Relaxed structures from a DFT study of Pt(MeCp)Me3 adsorbed on bare Pt(111)

They can include metastable forms and reference structures, such as a clean host or a free molecule. Learned potentials proposed many of the starting structures, and made any amorphous part.

A slab (C9H16Pt65), relaxed in r2SCAN+rVV10 with the first 32 atoms held:
90
Lattice="11.1024 0 0 -5.5512 9.615 0 0 0 28" pbc="T T F"
Pt 0 1.603 5
Pt 2.776 1.603 5
Pt 5.551 1.603 5
Pt 8.327 1.603 5
Pt -1.388 4.006 5
Pt 1.388 4.006 5
Pt 4.163 4.006 5
Pt 6.939 4.006 5
Pt -2.776 6.41 5
Pt 0 6.41 5
Pt 2.776 6.41 5
Pt 5.551 6.41 5
Pt -4.163 8.814 5
Pt -1.388 8.814 5
Pt 1.388 8.814 5
Pt 4.163 8.814 5
Pt 1.388 0.801 7.266
Pt 4.163 0.801 7.266
Pt 6.939 0.801 7.266
Pt 9.715 0.801 7.266
Pt 0 3.205 7.266
Pt 2.776 3.205 7.266
Pt 5.551 3.205 7.266
Pt 8.327 3.205 7.266
Pt -1.388 5.609 7.266
Pt 1.388 5.609 7.266
Pt 4.163 5.609 7.266
Pt 6.939 5.609 7.266
Pt -2.776 8.012 7.266
Pt 0 8.012 7.266
Pt 2.776 8.012 7.266
Pt 5.551 8.012 7.266
Pt 2.767 0.002 9.5
Pt 5.555 0.002 9.503
Pt -1.388 2.428 9.535
Pt 1.377 2.404 9.502
Pt 4.155 2.407 9.508
Pt 6.94 2.398 9.503
Pt -2.775 4.808 9.533
Pt 2.767 4.814 9.501
Pt 5.544 4.812 9.499
Pt -1.388 7.21 9.533
Pt 1.364 7.2 9.539
Pt 4.17 7.213 9.5
Pt 2.783 9.609 9.497
Pt 5.552 9.607 9.502
Pt -0.023 4.823 9.567
Pt -4.125 7.189 9.557
Pt 0 1.579 11.795
Pt 2.762 1.609 11.796
Pt 5.535 1.61 11.795
Pt 8.306 1.565 11.794
Pt 1.386 4.001 11.762
Pt 4.148 4.011 11.793
Pt 6.885 3.988 11.764
Pt 2.79 6.419 11.787
Pt 5.549 6.41 11.794
Pt -4.167 8.813 11.795
Pt 1.406 8.844 11.796
Pt 4.172 8.807 11.8
Pt -1.401 8.868 11.768
Pt -1.437 3.923 11.889
Pt -2.74 6.392 11.916
Pt 0.033 6.5 11.912
C -1.964 5.943 13.826
C -1.753 4.449 13.945
C -0.577 6.518 13.968
H 8.512 3.81 14.232
H 2.316 5.725 14.186
H -0.48 7.553 14.295
H -2.796 6.411 14.381
C -0.433 4.269 14.578
C 0.249 5.491 14.637
H 0.005 3.303 14.8
C 1.656 5.696 15.067
H 1.779 6.65 15.584
H 1.999 4.883 15.71
Pt -1.447 5.33 16.287
H 7.152 5.025 16.854
H -0.762 7.655 17.122
H -3.493 6.72 17.162
H -1.46 2.963 17.264
C -3.197 5.677 17.305
H 0.132 3.729 17.565
C -0.949 3.866 17.602
C -0.625 6.674 17.581
H 0.435 6.438 17.667
H -3.126 5.469 18.372
H -1.267 4.13 18.608
H -1.106 6.645 18.556

A slab (C9H16Pt65), relaxed in r2SCAN+rVV10 with the first 32 atoms held:
90
Lattice="11.1024 0 0 -5.5512 9.615 0 0 0 28" pbc="T T F"
Pt 0 1.603 5
Pt 2.776 1.603 5
Pt 5.551 1.603 5
Pt 8.327 1.603 5
Pt -1.388 4.006 5
Pt 1.388 4.006 5
Pt 4.163 4.006 5
Pt 6.939 4.006 5
Pt -2.776 6.41 5
Pt 0 6.41 5
Pt 2.776 6.41 5
Pt 5.551 6.41 5
Pt -4.163 8.814 5
Pt -1.388 8.814 5
Pt 1.388 8.814 5
Pt 4.163 8.814 5
Pt 1.388 0.801 7.266
Pt 4.163 0.801 7.266
Pt 6.939 0.801 7.266
Pt 9.715 0.801 7.266
Pt 0 3.205 7.266
Pt 2.776 3.205 7.266
Pt 5.551 3.205 7.266
Pt 8.327 3.205 7.266
Pt -1.388 5.609 7.266
Pt 1.388 5.609 7.266
Pt 4.163 5.609 7.266
Pt 6.939 5.609 7.266
Pt -2.776 8.012 7.266
Pt 0 8.012 7.266
Pt 2.776 8.012 7.266
Pt 5.551 8.012 7.266
Pt 5.55 0.001 9.51
Pt -1.386 2.403 9.507
Pt 1.385 2.394 9.499
Pt 4.162 2.4 9.511
Pt 6.94 2.402 9.511
Pt 0.003 4.818 9.531
Pt 2.78 4.804 9.503
Pt 5.552 4.809 9.509
Pt 8.324 4.807 9.507
Pt -4.166 7.214 9.502
Pt -1.376 7.203 9.536
Pt 1.372 7.204 9.535
Pt 4.158 7.212 9.507
Pt -2.778 9.608 9.506
Pt 2.776 9.611 9.505
Pt 5.548 9.61 9.51
Pt 0 1.589 11.794
Pt 2.778 1.595 11.798
Pt 5.551 1.602 11.799
Pt 8.324 1.598 11.796
Pt -1.4 3.989 11.778
Pt 1.409 3.973 11.766
Pt 4.173 3.998 11.795
Pt 6.932 4 11.797
Pt -2.806 6.414 11.778
Pt 2.793 6.405 11.779
Pt 5.549 6.407 11.795
Pt -4.17 8.812 11.798
Pt -1.401 8.832 11.789
Pt 1.394 8.831 11.787
Pt 4.162 8.812 11.8
Pt -0.011 6.412 11.905
C -0.047 6.313 14.103
H -0.439 7.323 14.24
H -0.108 2.064 14.314
H 2.174 6.656 14.407
H -1.912 5.071 14.461
C -0.833 5.134 14.504
C 1.334 5.976 14.474
C 0.035 4.097 14.888
C 1.385 4.625 14.852
H 2.281 4.059 15.065
C -0.328 2.691 15.192
H -1.393 2.59 15.403
H 0.251 2.296 16.028
Pt 0.197 5.806 16.504
H -1.889 7.275 16.903
H 1.17 8.144 17.082
C -1.466 6.468 17.507
H 2.345 6.886 17.544
H -2.19 5.657 17.587
C 1.294 7.175 17.572
H -0.33 3.756 18.005
H 1.427 4.119 18.031
C 0.424 4.539 18.095
H -1.227 6.845 18.5
H 0.965 7.252 18.608
H 0.299 5.071 19.035

A slab (C9H16Pt65), relaxed in r2SCAN+rVV10 with the first 32 atoms held:
90
Lattice="11.1024 0 0 -5.5512 9.615 0 0 0 28" pbc="T T F"
Pt 0 1.603 5
Pt 2.776 1.603 5
Pt 5.551 1.603 5
Pt 8.327 1.603 5
Pt -1.388 4.006 5
Pt 1.388 4.006 5
Pt 4.163 4.006 5
Pt 6.939 4.006 5
Pt -2.776 6.41 5
Pt 0 6.41 5
Pt 2.776 6.41 5
Pt 5.551 6.41 5
Pt -4.163 8.814 5
Pt -1.388 8.814 5
Pt 1.388 8.814 5
Pt 4.163 8.814 5
Pt 1.388 0.801 7.266
Pt 4.163 0.801 7.266
Pt 6.939 0.801 7.266
Pt 9.715 0.801 7.266
Pt 0 3.205 7.266
Pt 2.776 3.205 7.266
Pt 5.551 3.205 7.266
Pt 8.327 3.205 7.266
Pt -1.388 5.609 7.266
Pt 1.388 5.609 7.266
Pt 4.163 5.609 7.266
Pt 6.939 5.609 7.266
Pt -2.776 8.012 7.266
Pt 0 8.012 7.266
Pt 2.776 8.012 7.266
Pt 5.551 8.012 7.266
Pt 0.002 0.004 9.514
Pt 5.552 0 9.511
Pt -1.386 2.4 9.513
Pt 1.386 2.405 9.516
Pt 4.167 2.404 9.509
Pt 6.94 2.405 9.509
Pt 0.005 4.808 9.513
Pt 2.774 4.804 9.513
Pt 5.552 4.81 9.508
Pt 8.324 4.81 9.504
Pt -1.388 7.21 9.508
Pt 1.391 7.213 9.511
Pt 4.168 7.21 9.505
Pt 6.937 7.212 9.509
Pt -2.775 9.612 9.508
Pt 2.776 9.612 9.511
Pt -0.006 1.585 11.805
Pt 2.792 1.593 11.784
Pt 5.555 1.601 11.798
Pt 8.315 1.6 11.793
Pt -1.399 4.013 11.777
Pt 1.403 4.02 11.804
Pt 4.179 4.006 11.792
Pt 6.939 4.005 11.796
Pt -2.775 6.412 11.794
Pt -0.001 6.424 11.791
Pt 2.786 6.422 11.791
Pt 5.556 6.409 11.796
Pt -4.155 8.804 11.795
Pt -1.385 8.815 11.797
Pt 1.387 8.817 11.8
Pt 4.159 8.804 11.792
H -0.244 1.881 13.804
H 1.063 4.093 13.773
H -2.407 4.462 14.306
H -0.251 6.412 14.306
H 2.335 3.213 14.71
H 1.079 1.173 14.805
C 0.071 1.585 14.843
C 1.529 3.941 14.791
H 1.918 4.908 15.117
H 10.468 0.829 15.192
H -1.459 7.351 15.162
C -2.034 4.414 15.323
C -0.658 6.62 15.307
Pt -0.054 3.321 15.926
C -1.187 5.384 15.945
H 0.128 7.079 15.907
H 8.142 2.537 16.11
C 8.76 3.405 16.286
H 2.217 2.09 16.599
C 1.347 2.428 17.159
C -0.952 4.953 17.281
C -1.676 3.728 17.493
H 0.884 1.572 17.651
H 1.662 3.158 17.904
H -0.362 5.48 18.015
H -1.71 3.163 18.411

A slab (C9H16Pt65), relaxed in rev-vdW-DF2 with the first 32 atoms held:
90
Lattice="11.1835 0 0 -5.5917 9.6852 0 0 0 28.2044" pbc="T T F"
Pt 0 1.615 5.037
Pt 2.796 1.615 5.037
Pt 5.591 1.615 5.037
Pt 8.388 1.615 5.037
Pt -1.398 4.035 5.037
Pt 1.398 4.035 5.037
Pt 4.193 4.035 5.037
Pt 6.99 4.035 5.037
Pt -2.796 6.457 5.037
Pt 0 6.457 5.037
Pt 2.796 6.457 5.037
Pt 5.592 6.457 5.037
Pt -4.193 8.878 5.037
Pt -1.398 8.878 5.037
Pt 1.398 8.878 5.037
Pt 4.193 8.878 5.037
Pt 1.398 0.807 7.319
Pt 4.193 0.807 7.319
Pt 6.99 0.807 7.319
Pt 9.786 0.807 7.319
Pt 0 3.228 7.319
Pt 2.796 3.228 7.319
Pt 5.592 3.228 7.319
Pt 8.388 3.228 7.319
Pt -1.398 5.65 7.319
Pt 1.398 5.65 7.319
Pt 4.193 5.65 7.319
Pt 6.99 5.65 7.319
Pt -2.796 8.07 7.319
Pt 0 8.07 7.319
Pt 2.796 8.07 7.319
Pt 5.592 8.07 7.319
Pt 2.789 0.001 9.57
Pt 5.597 0.001 9.572
Pt -1.397 2.443 9.603
Pt 1.389 2.421 9.57
Pt 4.188 2.424 9.577
Pt 6.992 2.415 9.571
Pt -2.792 4.842 9.598
Pt 2.79 4.848 9.57
Pt 5.587 4.847 9.569
Pt -0.02 4.857 9.632
Pt -4.157 7.242 9.622
Pt -1.396 7.262 9.598
Pt 1.378 7.253 9.606
Pt 4.201 7.265 9.57
Pt 2.804 9.679 9.568
Pt 5.594 9.677 9.572
Pt 1.401 4.028 11.844
Pt 6.941 4.015 11.846
Pt 0.004 1.591 11.878
Pt 2.786 1.619 11.878
Pt 5.581 1.62 11.877
Pt 8.372 1.578 11.877
Pt 4.183 4.038 11.875
Pt 2.813 6.462 11.869
Pt 5.594 6.455 11.877
Pt -4.193 8.876 11.878
Pt -1.407 8.931 11.85
Pt 1.418 8.905 11.878
Pt 4.205 8.87 11.883
Pt -1.439 3.955 11.969
Pt -2.755 6.437 11.989
Pt 0.035 6.541 11.992
C -1.973 5.987 13.922
C -1.767 4.493 14.049
C -0.587 6.565 14.072
H 8.571 3.847 14.321
H 2.314 5.802 14.292
H -0.49 7.611 14.388
H -2.822 6.466 14.454
C -0.447 4.311 14.687
C 0.24 5.54 14.745
H -0.007 3.338 14.911
C 1.651 5.744 15.18
H 1.771 6.693 15.726
H 2.004 4.913 15.807
Pt -1.462 5.378 16.399
H 7.22 4.989 16.985
H -3.572 6.724 17.241
H -0.895 7.755 17.251
H -1.416 2.998 17.393
C -3.233 5.691 17.417
H 0.161 3.819 17.71
C -0.932 3.924 17.735
C -0.688 6.771 17.697
H 0.394 6.594 17.755
H -3.152 5.517 18.498
H -1.271 4.185 18.744
H -1.144 6.704 18.691

A slab (C9H16Pt65), relaxed in vdW-DF2 with the first 32 atoms held:
90
Lattice="11.6431 0 0 -5.8215 10.0832 0 0 0 29.3636" pbc="T T F"
Pt 0 1.681 5.243
Pt 2.911 1.681 5.243
Pt 5.821 1.681 5.243
Pt 8.732 1.681 5.243
Pt -1.456 4.201 5.243
Pt 1.456 4.201 5.243
Pt 4.366 4.201 5.243
Pt 7.277 4.201 5.243
Pt -2.911 6.722 5.243
Pt 0 6.722 5.243
Pt 2.911 6.722 5.243
Pt 5.821 6.722 5.243
Pt -4.366 9.243 5.243
Pt -1.456 9.243 5.243
Pt 1.456 9.243 5.243
Pt 4.366 9.243 5.243
Pt 1.456 0.84 7.62
Pt 4.366 0.84 7.62
Pt 7.277 0.84 7.62
Pt 10.188 0.84 7.62
Pt 0 3.361 7.62
Pt 2.911 3.361 7.62
Pt 5.821 3.361 7.62
Pt 8.732 3.361 7.62
Pt -1.456 5.882 7.62
Pt 1.456 5.882 7.62
Pt 4.366 5.882 7.62
Pt 7.277 5.882 7.62
Pt -2.911 8.402 7.62
Pt 0 8.402 7.62
Pt 2.911 8.402 7.62
Pt 5.821 8.402 7.62
Pt 2.908 0 9.971
Pt 5.826 0.001 9.972
Pt 8.74 0.003 9.966
Pt -1.456 2.54 10.005
Pt 1.456 2.518 9.965
Pt 4.367 2.524 9.973
Pt 7.277 2.519 9.97
Pt -2.895 5.029 10
Pt -0.019 5.035 9.999
Pt 2.91 5.046 9.964
Pt 5.825 5.046 9.965
Pt -1.456 7.569 9.961
Pt 1.465 7.563 9.96
Pt 4.37 7.564 9.974
Pt 7.274 7.558 9.965
Pt 5.817 10.082 9.963
Pt 1.482 4.2 12.342
Pt -2.924 6.749 12.343
Pt 0.018 6.762 12.338
Pt 0.013 1.651 12.356
Pt 2.919 1.678 12.378
Pt 5.817 1.68 12.38
Pt 8.717 1.656 12.366
Pt 4.368 4.204 12.378
Pt 7.249 4.198 12.361
Pt 2.919 6.728 12.381
Pt 5.817 6.723 12.383
Pt -4.368 9.245 12.377
Pt 1.46 9.247 12.38
Pt 4.367 9.238 12.383
Pt -1.455 9.258 12.376
Pt -1.454 4.197 12.505
H 9.514 3.33 14.936
C -1.451 4.174 14.977
H -2.859 5.927 15.209
H 2.28 6.242 15.244
H 0.556 3.179 15.296
C -1.86 5.532 15.318
C -0.046 4.073 15.373
C 0.414 5.343 15.787
C -0.723 6.248 15.756
H -0.685 7.304 15.976
C 1.831 5.731 16.105
H 2.444 4.854 16.322
H 1.88 6.416 16.955
Pt -1.225 4.582 17.513
H 9.977 2.01 17.891
H 7.841 4.346 18.078
H -0.042 2.414 18.52
C -1.089 2.715 18.491
H -3.245 5.987 18.518
C 8.624 4.922 18.574
H 0.876 5.098 19.037
H -0.298 6.453 19.131
C -0.17 5.372 19.163
H -1.493 2.764 19.5
H 8.712 4.611 19.613
H -0.562 4.968 20.093
